Relaxed structures from a DFT study of HfCl4 adsorbed on bare Ni(111)

They can include metastable forms and reference structures, such as a clean host or a free molecule. Learned potentials proposed many of the starting structures, and made any amorphous part.

A slab (Cl4HfNi64, net moment 49.6 μB), relaxed in r2SCAN+rVV10 with the first 32 atoms held:
69
Lattice="9.8011 0 0 -4.9006 8.488 0 0 0 27" pbc="T T F"
Ni 0 1.415 5
Ni 2.45 1.415 5
Ni 4.901 1.415 5
Ni 7.351 1.415 5
Ni -1.225 3.537 5
Ni 1.225 3.537 5
Ni 3.675 3.537 5
Ni 6.126 3.537 5
Ni -2.45 5.659 5
Ni 0 5.659 5
Ni 2.45 5.659 5
Ni 4.901 5.659 5
Ni -3.675 7.781 5
Ni -1.225 7.781 5
Ni 1.225 7.781 5
Ni 3.675 7.781 5
Ni 1.225 0.707 7.001
Ni 3.675 0.707 7.001
Ni 6.126 0.707 7.001
Ni 8.576 0.707 7.001
Ni 0 2.829 7.001
Ni 2.45 2.829 7.001
Ni 4.901 2.829 7.001
Ni 7.351 2.829 7.001
Ni -1.225 4.951 7.001
Ni 1.225 4.951 7.001
Ni 3.675 4.951 7.001
Ni 6.126 4.951 7.001
Ni -2.45 7.073 7.001
Ni 0 7.073 7.001
Ni 2.45 7.073 7.001
Ni 4.901 7.073 7.001
Ni 4.894 4.248 8.943
Ni 4.903 0.005 9.015
Ni 7.362 0.005 9.008
Ni -1.218 2.117 8.986
Ni 1.24 2.114 8.985
Ni 3.701 2.132 9.043
Ni 6.136 2.079 8.97
Ni 0.001 4.232 9.006
Ni 2.462 4.236 8.982
Ni -2.409 4.255 8.968
Ni 6.13 6.338 9.045
Ni -1.228 6.361 9.016
Ni 1.235 6.36 8.997
Ni 3.688 6.36 8.982
Ni -4.887 8.478 8.985
Ni -2.437 8.48 8.987
Ni 6.149 3.523 10.764
Ni 0.053 1.384 10.959
Ni 2.463 1.397 10.98
Ni 7.394 1.39 11.031
Ni -1.182 3.513 11.021
Ni 1.243 3.52 10.957
Ni 3.682 3.536 11.021
Ni 0.03 5.652 10.982
Ni 2.438 5.666 10.962
Ni 4.904 5.652 11.022
Ni -3.654 7.776 10.981
Ni -1.21 7.77 10.974
Ni 1.245 7.756 10.981
Ni 3.699 7.772 10.957
Ni 4.918 1.399 11.137
Ni -2.428 5.647 11.14
Hf 6.119 3.525 13.032
Cl 3.965 4.781 13.242
Cl 8.259 2.26 13.26
Cl 4.916 1.451 13.563
Cl -2.464 5.586 13.572

A slab (Cl4HfNi64, net moment 49.6 μB), relaxed in r2SCAN+rVV10 with the first 32 atoms held:
69
Lattice="9.8011 0 0 -4.9006 8.488 0 0 0 27" pbc="T T F"
Ni 0 1.415 5
Ni 2.45 1.415 5
Ni 4.901 1.415 5
Ni 7.351 1.415 5
Ni -1.225 3.537 5
Ni 1.225 3.537 5
Ni 3.675 3.537 5
Ni 6.126 3.537 5
Ni -2.45 5.659 5
Ni 0 5.659 5
Ni 2.45 5.659 5
Ni 4.901 5.659 5
Ni -3.675 7.781 5
Ni -1.225 7.781 5
Ni 1.225 7.781 5
Ni 3.675 7.781 5
Ni 1.225 0.707 7.001
Ni 3.675 0.707 7.001
Ni 6.126 0.707 7.001
Ni 8.576 0.707 7.001
Ni 0 2.829 7.001
Ni 2.45 2.829 7.001
Ni 4.901 2.829 7.001
Ni 7.351 2.829 7.001
Ni -1.225 4.951 7.001
Ni 1.225 4.951 7.001
Ni 3.675 4.951 7.001
Ni 6.126 4.951 7.001
Ni -2.45 7.073 7.001
Ni 0 7.073 7.001
Ni 2.45 7.073 7.001
Ni 4.901 7.073 7.001
Ni 2.445 4.245 8.947
Ni 2.452 0.004 9.016
Ni -1.21 2.116 8.985
Ni 3.683 2.085 8.957
Ni 6.133 2.122 8.992
Ni 0.01 4.232 8.987
Ni 7.352 4.23 9.014
Ni 4.946 4.258 8.979
Ni 3.677 6.338 9.037
Ni -1.216 6.355 8.998
Ni 1.238 6.355 8.981
Ni 6.124 6.36 9.013
Ni -4.888 8.48 8.986
Ni 0.009 8.486 8.988
Ni 2.463 8.479 8.986
Ni 1.252 2.131 9.051
Ni 3.707 3.516 10.772
Ni 0.014 1.399 10.982
Ni 4.929 1.376 10.964
Ni 7.391 1.383 10.965
Ni -1.208 3.517 10.961
Ni 1.236 3.535 11.035
Ni -2.422 5.653 10.979
Ni -0.014 5.665 10.963
Ni 2.451 5.652 11.011
Ni -3.656 7.778 10.972
Ni -1.205 7.756 10.979
Ni 1.244 7.777 10.956
Ni 3.691 7.784 10.978
Ni 2.481 1.404 11.139
Ni 6.161 3.499 11.082
Ni 4.918 5.663 11.125
Hf 3.766 3.63 13.043
Cl 1.516 4.735 13.232
Cl 6.024 2.692 13.395
Cl 4.769 5.838 13.507
Cl 2.702 1.482 13.575

A slab (Cl4HfNi64, net moment 49.6 μB), relaxed in r2SCAN+rVV10 with the first 32 atoms held:
69
Lattice="9.8011 0 0 -4.9006 8.488 0 0 0 27" pbc="T T F"
Ni 0 1.415 5
Ni 2.45 1.415 5
Ni 4.901 1.415 5
Ni 7.351 1.415 5
Ni -1.225 3.537 5
Ni 1.225 3.537 5
Ni 3.675 3.537 5
Ni 6.126 3.537 5
Ni -2.45 5.659 5
Ni 0 5.659 5
Ni 2.45 5.659 5
Ni 4.901 5.659 5
Ni -3.675 7.781 5
Ni -1.225 7.781 5
Ni 1.225 7.781 5
Ni 3.675 7.781 5
Ni 1.225 0.707 7.001
Ni 3.675 0.707 7.001
Ni 6.126 0.707 7.001
Ni 8.576 0.707 7.001
Ni 0 2.829 7.001
Ni 2.45 2.829 7.001
Ni 4.901 2.829 7.001
Ni 7.351 2.829 7.001
Ni -1.225 4.951 7.001
Ni 1.225 4.951 7.001
Ni 3.675 4.951 7.001
Ni 6.126 4.951 7.001
Ni -2.45 7.073 7.001
Ni 0 7.073 7.001
Ni 2.45 7.073 7.001
Ni 4.901 7.073 7.001
Ni 9.794 0.002 8.943
Ni 2.492 0.012 8.969
Ni -1.213 2.116 8.982
Ni 1.228 2.093 9.046
Ni 3.672 2.117 9.016
Ni 6.135 2.116 8.997
Ni -2.44 4.25 9.007
Ni 0.013 4.234 8.985
Ni 2.464 4.235 8.986
Ni 4.903 4.249 9.016
Ni 6.136 6.323 8.969
Ni -1.218 6.362 8.986
Ni 1.24 6.358 8.985
Ni 3.7 6.375 9.043
Ni 0.001 8.476 9.007
Ni 2.461 8.479 8.982
Ni -3.653 7.765 10.763
Ni 0.003 1.408 11.026
Ni 4.931 1.409 10.982
Ni 7.337 1.422 10.962
Ni -1.203 3.529 10.958
Ni 1.246 3.534 10.981
Ni 3.691 3.527 10.974
Ni 6.145 3.513 10.981
Ni -2.409 5.633 11.028
Ni 0.053 5.628 10.959
Ni 2.463 5.642 10.981
Ni -1.182 7.757 11.026
Ni 1.243 7.764 10.956
Ni 3.681 7.78 11.018
Ni 2.472 1.405 11.139
Ni 4.917 5.644 11.139
Hf -3.676 7.781 13.031
Cl 8.879 0.564 13.238
Cl -1.533 6.52 13.257
Cl 2.441 1.356 13.566
Cl 4.919 5.712 13.569

A slab (Cl4HfNi64, net moment 39.1 μB), relaxed in rev-vdW-DF2 with the first 32 atoms held:
69
Lattice="9.8913 0 0 -4.9457 8.5661 0 0 0 27.2484" pbc="T T F"
Ni 0 1.428 5.046
Ni 2.472 1.428 5.046
Ni 4.946 1.428 5.046
Ni 7.419 1.428 5.046
Ni -1.236 3.57 5.046
Ni 1.236 3.57 5.046
Ni 3.709 3.57 5.046
Ni 6.182 3.57 5.046
Ni -2.473 5.711 5.046
Ni 0 5.711 5.046
Ni 2.473 5.711 5.046
Ni 4.946 5.711 5.046
Ni -3.709 7.853 5.046
Ni -1.236 7.853 5.046
Ni 1.236 7.853 5.046
Ni 3.709 7.853 5.046
Ni 1.236 0.714 7.065
Ni 3.709 0.714 7.065
Ni 6.182 0.714 7.065
Ni 8.655 0.714 7.065
Ni 0 2.855 7.065
Ni 2.472 2.855 7.065
Ni 4.946 2.855 7.065
Ni 7.419 2.855 7.065
Ni -1.236 4.997 7.065
Ni 1.236 4.997 7.065
Ni 3.709 4.997 7.065
Ni 6.182 4.997 7.065
Ni -2.473 7.138 7.065
Ni 0 7.138 7.065
Ni 2.473 7.138 7.065
Ni 4.946 7.138 7.065
Ni 2.452 4.3 9.034
Ni 4.977 4.299 9.034
Ni 2.473 0.008 9.104
Ni 4.957 0.008 9.105
Ni -1.231 2.137 9.07
Ni 1.253 2.137 9.089
Ni 3.715 2.092 9.071
Ni 6.177 2.136 9.088
Ni -2.465 4.283 9.065
Ni 0.003 4.284 9.064
Ni -1.232 6.432 9.074
Ni 1.252 6.423 9.095
Ni 6.177 6.423 9.095
Ni 2.483 8.556 9.073
Ni 4.947 8.557 9.073
Ni 3.715 6.39 9.161
Ni 3.717 3.575 10.862
Ni 1.222 3.576 11.048
Ni 6.209 3.573 11.048
Ni -0.012 1.424 11.063
Ni 7.445 1.423 11.063
Ni -1.229 3.567 11.055
Ni -2.444 5.715 11.065
Ni -0.016 5.716 11.063
Ni -1.23 7.849 11.073
Ni -3.71 7.852 11.066
Ni 1.25 7.852 11.067
Ni 3.716 7.86 11.081
Ni 2.457 1.432 11.214
Ni 4.977 1.432 11.214
Ni 2.453 5.702 11.225
Ni 4.979 5.702 11.226
Hf 3.72 3.559 13.154
Cl 2.017 1.792 13.538
Cl 5.417 1.787 13.539
Cl 2.019 5.326 13.544
Cl 5.428 5.321 13.542

A slab (Cl4HfNi64, net moment 39.2 μB), relaxed in vdW-DF2 with the first 32 atoms held:
69
Lattice="10.2343 0 0 -5.1172 8.8632 0 0 0 28.1934" pbc="T T F"
Ni 0 1.478 5.221
Ni 2.558 1.478 5.221
Ni 5.118 1.478 5.221
Ni 7.676 1.478 5.221
Ni -1.279 3.693 5.221
Ni 1.279 3.693 5.221
Ni 3.837 3.693 5.221
Ni 6.397 3.693 5.221
Ni -2.558 5.909 5.221
Ni 0 5.909 5.221
Ni 2.558 5.909 5.221
Ni 5.118 5.909 5.221
Ni -3.837 8.125 5.221
Ni -1.279 8.125 5.221
Ni 1.279 8.125 5.221
Ni 3.837 8.125 5.221
Ni 1.279 0.738 7.31
Ni 3.837 0.738 7.31
Ni 6.397 0.738 7.31
Ni 8.955 0.738 7.31
Ni 0 2.954 7.31
Ni 2.558 2.954 7.31
Ni 5.118 2.954 7.31
Ni 7.676 2.954 7.31
Ni -1.279 5.17 7.31
Ni 1.279 5.17 7.31
Ni 3.837 5.17 7.31
Ni 6.397 5.17 7.31
Ni -2.558 7.386 7.31
Ni 0 7.386 7.31
Ni 2.558 7.386 7.31
Ni 5.118 7.386 7.31
Ni 2.558 0.013 9.414
Ni 5.116 0.002 9.385
Ni -1.276 2.216 9.386
Ni 1.297 2.209 9.418
Ni 3.829 2.205 9.402
Ni 6.389 2.219 9.381
Ni 0.003 4.427 9.387
Ni 2.56 4.431 9.374
Ni 5.122 4.444 9.402
Ni 7.673 4.431 9.385
Ni -1.284 6.65 9.385
Ni 1.284 6.647 9.387
Ni 3.852 6.635 9.418
Ni 6.385 6.64 9.414
Ni -5.115 8.862 9.38
Ni 2.559 8.859 9.386
Ni -0.027 1.484 11.442
Ni 5.135 1.479 11.448
Ni 1.267 3.717 11.45
Ni 3.831 3.697 11.449
Ni 6.404 3.675 11.447
Ni -2.535 5.904 11.444
Ni -3.844 8.128 11.426
Ni -1.264 8.107 11.444
Ni 3.818 8.144 11.443
Ni 7.672 1.479 11.455
Ni -1.281 3.692 11.455
Ni -0.003 5.91 11.458
Ni 2.532 5.907 11.45
Ni 1.279 8.126 11.455
Ni 2.556 1.473 11.609
Ni 5.12 5.912 11.609
Cl 2.547 1.466 13.974
Hf 3.846 3.687 13.983
Cl 5.142 5.909 13.974
Cl 5.655 2.63 15.118
Cl 2.044 4.739 15.133
